Tetragonal PbHg4Se4Te from first principles

PbHg4Se4Te was built from CdHg4Se4Te (I-4m2; itself a constructed crystal) by replacing Cd by Pb.

Method
The geometry is from r2SCAN (our DFT code, 500 eV cutoff) under symmetry constraints. Single-point runs followed with G0W0@HSE06 (VASP).

Computing times, on virtual CPUs of a shared AMD EPYC server
Method | k-points | One run
r2SCAN (our DFT code) | 7×7×7 | 2.4 min on 2 CPUs
r2SCAN+SOC (our DFT code) | 7×7×7 | 2.8 min on 4 CPUs
HSE06 (VASP) | 4×4×4 | not given
HISS (our DFT code) | 7×7×7 | 81 s on 16 CPUs
G0W0@HSE06 (VASP) | 2×2×2 | not given
evGW0@r2SCAN (VASP) | 2×2×2 | not given
One run is the wall time to compute the 10-atom cell from scratch, at fixed geometry with those k-points, plus any analysis of its bands, orbitals and charges, which differs between methods.

A machine-learned potential finds that this structure, once disturbed, distorts and gains at least 14 meV per atom. The G0W0@HSE06 gap is rough, as its basis and k-mesh aren't fully converged. Spin-orbit coupling is left out of the properties listed below, though the crystal holds Hg, Pb and Te.

Structure
The crystal is tetragonal (I-4m2). Its primitive cell in JSON:
{"lattice_angstrom": [[0.0, -4.5078, 0.0], [-4.5078, 0.0, 0.0], [2.2539, -2.2539, -16.0657]], "species": ["Se", "Se", "Se", "Se", "Pb", "Te", "Hg", "Hg", "Hg", "Hg"], "fractional": [[0.0592, 0.4408, 0.8817], [0.4408, 0.0592, 0.1183], [0.6509, 0.8491, 0.6981], [0.8491, 0.6509, 0.3019], [0.0, 0.0, 0.0], [0.25, 0.25, 0.5], [0.1973, 0.8027, 0.6054], [0.8027, 0.1973, 0.3946], [0.3949, 0.6051, 0.2102], [0.6051, 0.3949, 0.7898]]}

Properties
Property | Method and value
Band gap (eV) | r2SCAN gives 0.21, G0W0@HSE06 gives 0.48
Formation energy (eV/atom) | r2SCAN gives −0.259
Volume per atom (Å³) | r2SCAN gives 32.65
Highest TO phonon at Γ (cm⁻¹) | r2SCAN gives 160

The r2SCAN gap is so narrow that the bands may be crossed or inverted. The self-consistent evGW0@r2SCAN in the program VASP gives a band gap of 0.32 eV. The hybrid HISS in our DFT code disagrees on the band gap, giving 0.77 eV. LMBJ in the program VASP has no result, as it failed a test of convergence.

Stability
At 0 K, r2SCAN finds a vibration that is very soft or unstable.